Relaxed surfaces of Cs2HfI6 (Fm-3m)

Miller indices refer to the conventional cell with roughly a = 11.4 Å. A slab's termination, or an adsorbate's site, needn't be the most stable one. Unless it was free, the lattice is the bulk crystal's, which may come from another functional.

A (111) slab (4 Cs, 2 Hf and 12 I atoms), relaxed in r2SCAN+rVV10:
18
Lattice="8.0773 0 0 -4.0387 6.9952 0 0 0 26.2727" pbc="T T F"
I 0 2.317 8.1
I -2.032 5.836 8.1
I 2.032 5.836 8.1
Cs 4.039 2.332 8.333
Hf 0 0 9.719
I 1.983 1.145 11.422
I 6.095 1.145 11.422
I 4.039 4.706 11.422
Cs 0 4.663 11.459
Cs 0 0 14.814
I -1.983 3.519 14.85
I 1.983 3.519 14.85
I 0 6.953 14.85
Hf 0 4.663 16.554
Cs 4.039 2.332 17.94
I 0 2.346 18.172
I -2.007 5.822 18.172
I 2.007 5.822 18.172

A (331) slab (8 Cs, 4 Hf and 24 I atoms), relaxed in r2SCAN+rVV10:
36
Lattice="8.0773 0 0 4.0387 17.6041 0 0 0 28.1341" pbc="T T F"
I 6.073 17.109 8.078
I 10.082 17.109 8.078
I 8.077 2.738 9.366
Cs 4.039 2.642 9.584
Hf 4.039 17.556 9.944
I 4.039 14.801 10.686
I 2.016 6.047 10.777
I 6.062 6.048 10.777
Cs 8.077 15.035 10.858
I 1.953 0.446 12.021
I 6.125 0.446 12.021
I 4.039 9.269 12.011
Cs 8.078 9.152 12.329
Hf 4.039 6.507 12.678
I 4.039 3.746 13.363
Cs 8.078 3.662 13.414
I 6.122 12.502 13.401
I 10.032 12.502 13.402
I 2.084 6.955 14.732
I 5.994 6.955 14.733
Cs 4.038 15.795 14.72
I 8.077 15.711 14.771
Hf 8.077 12.951 15.456
Cs 4.038 10.306 15.805
I 1.953 1.407 16.113
I 6.124 1.407 16.113
I 8.077 10.188 16.123
Cs 4.039 4.422 17.276
I 8.077 4.656 17.448
I 6.054 13.41 17.357
I 10.1 13.41 17.357
Hf 8.077 1.901 18.19
Cs 8.077 16.815 18.55
I 4.039 16.719 18.768
I 2.034 2.348 20.056
I 6.043 2.348 20.056

A (110) slab (6 Cs, 3 Hf and 18 I atoms), relaxed in r2SCAN+rVV10:
27
Lattice="8.0773 0 0 0 11.4231 0 0 0 28.4562" pbc="T T F"
I 2.038 0 8.064
I 6.04 0 8.064
Hf 0 0 9.978
I 0 2.85 10.056
I 0 8.573 10.056
Cs 4.039 2.678 10.278
Cs 4.039 8.745 10.278
I 1.949 0 12.118
I 6.128 0 12.118
I 2.048 5.712 12.2
I 6.029 5.712 12.2
Cs 0 2.808 14.228
I 4.039 2.872 14.228
Hf 4.039 5.712 14.228
Cs 0 8.615 14.228
I 4.039 8.551 14.228
I 1.949 0 16.338
I 6.128 0 16.338
I 2.048 5.712 16.257
I 6.029 5.712 16.257
Cs 4.039 2.678 18.179
Cs 4.039 8.745 18.179
I 0 2.85 18.4
I 0 8.573 18.4
Hf 0 0 18.479
I 2.038 0 20.392
I 6.04 0 20.392

A (100) slab (6 Cs, 3 Hf and 18 I atoms), relaxed in r2SCAN+rVV10:
27
Lattice="8.0773 0 0 0 8.0773 0 0 0 33.5146" pbc="T T F"
I 0 0 7.986
Cs 4.039 0 8.439
Hf 0 0 10.858
I 1.992 2.015 10.897
I 6.085 2.015 10.897
I 1.992 6.062 10.897
I 6.085 6.062 10.897
I 0 0 13.715
Cs 4.039 0 13.83
Cs 0 4.039 13.83
I 4.039 4.039 13.908
I 2.034 2.035 16.757
I 6.043 2.035 16.757
Hf 4.039 4.039 16.757
I 2.034 6.043 16.757
I 6.043 6.043 16.757
I 4.039 4.039 19.606
Cs 4.039 0 19.685
Cs 0 4.039 19.684
I 0 0 19.799
I 1.992 2.015 22.617
I 6.085 2.015 22.617
I 1.992 6.062 22.617
I 6.085 6.062 22.617
Hf 0 0 22.657
Cs 4.039 0 25.076
I 0 0 25.528

A (111) slab (6 Cs, 3 Hf and 18 I atoms), relaxed in r2SCAN+rVV10 with the first 9 atoms held:
27
Lattice="8.0773 0 0 -4.0387 6.9952 0 0 0 32.8678" pbc="T T F"
Cs 0 0 14.785
I -1.999 3.509 14.801
I 1.999 3.509 14.801
I 0 6.972 14.801
Hf 0 4.663 16.434
Cs 4.039 2.332 18.083
I 0 2.355 18.066
I -1.999 5.818 18.066
I 1.999 5.818 18.066
I 0 2.318 8.059
I -2.031 5.836 8.059
I 2.031 5.836 8.059
Cs 4.039 2.332 8.292
Hf 0 0 9.674
I 1.982 1.144 11.38
I 6.095 1.144 11.38
Cs 0 4.663 11.422
I 4.039 4.707 11.38
Cs 0 4.663 21.445
I 2.057 1.187 21.488
I 6.021 1.187 21.488
I 4.039 4.62 21.488
Hf 4.039 2.332 23.194
Cs 0 0 24.576
I 4.039 0.014 24.809
I 2.031 3.491 24.809
I 6.046 3.491 24.809
